Relaxed structures: Pmn21 TaIrTe4(001) on Fm-3m Cu(100)

2 cells of TaIrTe4(001) on 15 of Cu(100), with [100] along [01-2]; the film is strained by +4.5% and −4.5% in the plane and −0.3% along its normal. The learned potential PET-MAD placed the film on the substrate, for up to three pairs of terminations. DFT then relaxed up to 6 Å on each side of the interface, with the rest of the substrate held and the rest of the film rigid, and the same atoms of each slab alone.

The interface (105 Cu, 8 Ir, 8 Ta and 32 Te atoms), relaxed in r2SCAN+rVV10:
153
Lattice="2.5239 7.5718 0 -12.6197 0 0 0 0 38.4" pbc="T T F"
Cu -10.096 2.523 7.605
Cu -7.572 2.523 7.605
Cu -5.048 2.523 7.605
Cu -2.524 2.523 7.605
Cu 0 2.523 7.605
Cu -10.096 5.047 7.605
Cu -7.572 5.047 7.605
Cu -5.048 5.047 7.605
Cu -2.524 5.047 7.605
Cu 0 5.047 7.605
Cu -7.572 7.57 7.605
Cu -5.048 7.57 7.605
Cu -2.524 7.57 7.605
Cu 0 7.57 7.605
Cu 2.524 7.57 7.605
Cu -11.358 1.261 9.323
Cu -8.834 1.261 9.323
Cu -6.31 1.261 9.323
Cu -3.787 1.261 9.323
Cu -1.263 1.261 9.323
Cu -8.834 3.784 9.323
Cu -6.31 3.784 9.323
Cu -3.787 3.784 9.323
Cu -1.263 3.784 9.323
Cu 1.261 3.784 9.323
Cu -8.834 6.308 9.323
Cu -6.311 6.308 9.323
Cu -3.787 6.308 9.323
Cu -1.263 6.308 9.323
Cu 1.261 6.308 9.323
Cu -10.095 0.001 11.101
Cu -7.571 0.001 11.101
Cu -5.047 0.001 11.101
Cu -2.523 0.001 11.101
Cu 0.001 0.001 11.101
Cu -10.095 2.525 11.101
Cu -7.571 2.525 11.101
Cu -5.047 2.525 11.101
Cu -2.523 2.525 11.101
Cu 0.001 2.525 11.101
Cu -10.095 5.049 11.101
Cu -7.571 5.049 11.101
Cu -5.047 5.049 11.101
Cu -2.523 5.049 11.101
Cu 0.001 5.049 11.101
Cu -11.358 1.262 12.855
Cu -8.834 1.262 12.855
Cu -6.31 1.262 12.855
Cu -3.786 1.262 12.855
Cu -1.262 1.262 12.855
Cu -8.834 3.786 12.855
Cu -6.31 3.786 12.855
Cu -3.786 3.786 12.855
Cu -1.262 3.786 12.855
Cu 1.262 3.786 12.855
Cu -8.834 6.31 12.855
Cu -6.31 6.31 12.855
Cu -3.786 6.31 12.855
Cu -1.262 6.31 12.855
Cu 1.262 6.31 12.855
Cu -12.613 0.002 14.641
Cu -7.566 0.008 14.643
Cu -5.066 2.533 14.645
Cu -2.519 2.526 14.648
Cu 0.006 2.525 14.649
Cu -5.06 5.048 14.649
Cu 0.007 7.565 14.649
Cu -10.092 0.002 14.665
Cu -10.094 2.527 14.664
Cu -7.579 2.53 14.663
Cu -10.101 5.042 14.651
Cu -2.529 5.044 14.665
Cu 0.001 5.044 14.653
Cu -7.57 5.051 14.661
Cu -2.532 7.569 14.653
Cu -3.8 1.266 16.402
Cu -1.233 1.258 16.439
Cu -3.825 3.778 16.437
Cu -8.852 6.316 16.442
Cu -1.25 6.303 16.446
Cu 1.279 6.294 16.447
Cu -11.358 1.28 16.455
Cu -8.803 1.259 16.465
Cu -6.316 1.278 16.487
Cu -8.854 3.808 16.471
Cu -6.343 3.783 16.495
Cu -1.245 3.768 16.467
Cu 1.238 3.782 16.489
Cu -6.281 6.315 16.46
Cu -3.803 6.329 16.456
Cu -2.543 2.505 18.145
Cu -2.569 5.046 18.12
Cu 0.065 7.557 18.145
Cu -12.577 0.006 18.232
Cu -10.062 0.04 18.158
Cu -5.023 0.008 18.195
Cu -10.127 2.527 18.196
Cu -5.083 5.025 18.248
Cu -7.61 5.093 18.212
Cu -7.592 2.526 18.271
Cu -5.081 2.537 18.273
Cu -0.023 2.492 18.314
Cu -0.01 5.043 18.258
Cu -10.142 5.064 18.28
Cu -4.971 7.555 18.323
Te -3.63 1.065 20.251
Te -9.06 2.844 20.528
Te -7.826 6.657 20.512
Te -2.283 4.851 20.553
Te -0.095 1.99 20.944
Te 1.194 5.748 20.901
Te -7.016 0.062 21.109
Te -5.717 3.858 21.111
Ta -2.566 2.706 22.277
Ta -1.226 6.698 22.305
Ir -9.251 0.812 22.398
Ir -7.975 4.611 22.388
Ir -5.279 1.605 22.542
Ta -10.756 3.429 22.516
Ir -4.025 5.387 22.519
Ta -9.472 7.22 22.505
Te -0.594 4.261 23.748
Te -1.779 0.452 23.797
Te -7.537 2.356 23.766
Te -6.255 6.126 23.768
Te -4.156 3.325 24.318
Te -2.903 7.128 24.321
Te -10.935 1.395 24.389
Te -9.671 5.173 24.375
Te -0.926 2.265 27.143
Te 0.336 6.051 27.143
Te -8.05 0.426 27.183
Te -6.788 4.212 27.183
Te -4.443 1.328 27.63
Te -3.181 5.114 27.63
Te -10.161 3.236 27.796
Te -8.899 7.022 27.796
Ta -2.051 0.536 28.993
Ir -7.923 2.491 29.003
Ta -0.789 4.322 28.993
Ir -6.661 6.277 29.003
Ir -11.871 1.703 29.178
Ta -5.125 3.656 29.167
Ir -10.609 5.489 29.178
Ta -3.863 7.442 29.167
Te -9.629 0.952 30.413
Te -8.367 4.738 30.413
Te -2.73 2.862 30.545
Te -1.468 6.648 30.545
Te -6.249 1.929 31.021
Te 0.851 3.77 30.99
Te -4.987 5.715 31.021
Te 2.113 7.556 30.99

The strained slab of Pmn21 TaIrTe4(001) alone (8 Ir, 8 Ta and 32 Te atoms), relaxed in r2SCAN+rVV10:
48
Lattice="2.5239 7.5718 0 -12.6197 0 0 0 0 24" pbc="T T F"
Te -3.652 1.075 6.675
Te -2.391 4.861 6.674
Te -9.127 2.901 6.854
Te -7.866 6.688 6.854
Te -0.082 1.989 7.259
Te 1.179 5.774 7.258
Te -7.025 0.096 7.362
Te -5.763 3.881 7.362
Ta -2.517 2.8 8.553
Ta -1.256 6.584 8.553
Ir -9.232 0.832 8.654
Ir -5.297 1.622 8.73
Ir -7.97 4.618 8.654
Ir -4.035 5.407 8.729
Ta -10.778 3.451 8.833
Ta -9.517 7.236 8.833
Te -7.506 2.36 10.018
Te -6.243 6.146 10.019
Te -1.85 0.474 10.089
Te -0.587 4.26 10.09
Te -4.158 3.345 10.546
Te -2.896 7.131 10.546
Te -10.906 1.39 10.692
Te -9.643 5.176 10.693
Te -8.062 0.442 13.396
Te -0.938 2.28 13.356
Te -6.801 4.228 13.396
Te 0.324 6.066 13.356
Te -4.456 1.343 13.844
Te -3.194 5.129 13.844
Te -10.174 3.251 14.01
Te -8.912 7.037 14.01
Ta -2.064 0.552 15.206
Ir -7.936 2.507 15.216
Ta -0.802 4.338 15.206
Ir -6.673 6.293 15.216
Ir -11.884 1.718 15.392
Ta -5.138 3.671 15.381
Ir -10.622 5.504 15.392
Ta -3.876 7.457 15.381
Te -9.641 0.968 16.627
Te -8.379 4.754 16.627
Te -2.743 2.877 16.759
Te -1.481 6.663 16.759
Te -0.423 -0.001 17.204
Te -6.261 1.945 17.235
Te 0.839 3.785 17.204
Te -4.999 5.731 17.235
